Relaxed crystal structures

CaCr2O(PO4)2 (Pnma), relaxed in r2SCAN+U:
{"group": "Pnma", "cell": {"a": 14.172, "b": 6.358, "c": 7.235}, "sites": [["Ca", "4c", 0.218, 0.25, 0.1098], ["Cr", "4a", 0, 0, 0], ["Cr", "4c", 0.1231, 0.25, 0.648], ["P", "4c", 0.3109, 0.25, 0.6103], ["P", "4c", 0.4324, 0.25, 0.135], ["O", "4c", 0.0058, 0.25, 0.5127], ["O", "4c", 0.0578, 0.25, 0.8763], ["O", "4c", 0.2375, 0.25, 0.4522], ["O", "4c", 0.2477, 0.25, 0.7845], ["O", "4c", 0.4813, 0.25, 0.3291], ["O", "8d", 0.1271, 0.5522, 0.1089], ["O", "8d", 0.1346, 0.5603, 0.6286]]}

Cr3(PO4)2 (P21/c), relaxed in r2SCAN+U:
{"group": "P2_1/c", "cell": {"a": 4.97, "b": 9.515, "c": 8.099, "beta": 126.84}, "sites": [["Cr", "2a", 0, 0, 0], ["Cr", "4e", 0.2043, 0.1217, 0.6505], ["P", "4e", 0.3421, 0.6814, 0.3496], ["O", "4e", 0.0971, 0.5842, 0.1628], ["O", "4e", 0.2171, 0.6697, 0.817], ["O", "4e", 0.3124, 0.1768, 0.1141], ["O", "4e", 0.3835, 0.6154, 0.5397]]}

Cr5(PO4)4 (P-1), relaxed in r2SCAN+U:
{"group": "P-1", "cell": {"a": 5.111, "b": 7.924, "c": 8.124, "alpha": 112.58, "beta": 92, "gamma": 98.46}, "sites": [["Cr", "1a", 0, 0, 0], ["Cr", "2i", 0.1127, 0.2556, 0.7659], ["Cr", "2i", 0.3711, 0.5874, 0.3477], ["P", "2i", 0.1296, 0.1941, 0.4193], ["P", "2i", 0.3606, 0.6939, 0.9711], ["O", "2i", 0.044, 0.0038, 0.2635], ["O", "2i", 0.0941, 0.7487, 0.4552], ["O", "2i", 0.197, 0.6556, 0.1137], ["O", "2i", 0.2657, 0.8358, 0.9149], ["O", "2i", 0.2354, 0.3363, 0.3481], ["O", "2i", 0.3356, 0.1759, 0.5579], ["O", "2i", 0.3248, 0.504, 0.8024], ["O", "2i", 0.3419, 0.2519, 0.9611]]}

CaCrP2O7 (P-1), relaxed in r2SCAN+U:
{"group": "P-1", "cell": {"a": 6.239, "b": 6.467, "c": 7.058, "alpha": 82.7, "beta": 88.43, "gamma": 68.1}, "sites": [["Ca", "2i", 0.2152, 0.2637, 0.3829], ["Cr", "2i", 0.2309, 0.8855, 0.836], ["P", "2i", 0.2638, 0.7747, 0.3739], ["P", "2i", 0.3319, 0.3493, 0.8822], ["O", "2i", 0.103, 0.988, 0.2534], ["O", "2i", 0.1458, 0.6207, 0.4585], ["O", "2i", 0.1639, 0.5911, 0.8713], ["O", "2i", 0.2477, 0.1986, 0.7831], ["O", "2i", 0.3865, 0.8498, 0.5186], ["O", "2i", 0.4257, 0.2486, 0.0852], ["O", "2i", 0.4479, 0.6307, 0.2345]]}

Cr2O(PO4) (C2/c), relaxed in r2SCAN+U:
{"group": "C2/c", "cell": {"a": 7.382, "b": 8.049, "c": 6.98, "beta": 120.32}, "sites": [["Cr", "4a", 0, 0, 0], ["Cr", "4c", 0.25, 0.25, 0], ["P", "4e", 0, 0.4021, 0.25], ["O", "4e", 0, 0.8639, 0.25], ["O", "8f", 0.0472, 0.2906, 0.1046], ["O", "8f", 0.1902, 0.4807, 0.8785]]}

CrO2 (Pnma), relaxed in r2SCAN+U:
{"group": "Pnma", "cell": {"a": 9.192, "b": 2.928, "c": 4.641}, "sites": [["Cr", "4c", 0.1384, 0.25, -0.0121], ["O", "4c", 0.2786, 0.25, 0.6996], ["O", "4c", 0.4612, 0.25, 0.3043]]}

CrPO4 (Cmcm), relaxed in r2SCAN+U:
{"group": "Cmcm", "cell": {"a": 5.184, "b": 7.79, "c": 6.134}, "sites": [["Cr", "4a", 0, 0, 0], ["P", "4c", 0, 0.3496, 0.25], ["O", "8f", 0, 0.2459, 0.0429], ["O", "8g", 0.2454, 0.4697, 0.25]]}

CrPO4 (Imma), relaxed in r2SCAN+U:
{"group": "Imma", "cell": {"a": 10.45, "b": 12.935, "c": 6.316}, "sites": [["Cr", "4b", 0.5, 0.5, 0], ["Cr", "8g", 0.25, 0.3657, 0.25], ["P", "4e", 0.5, 0.25, 0.0823], ["P", "8g", 0.25, 0.5732, 0.25], ["O", "8i", 0.3777, 0.25, 0.2271], ["O", "16j", 0.3611, 0.4904, 0.2151], ["O", "16j", 0.224, 0.6362, 0.0557], ["O", "8h", 0.5, 0.3494, 0.9563]]}
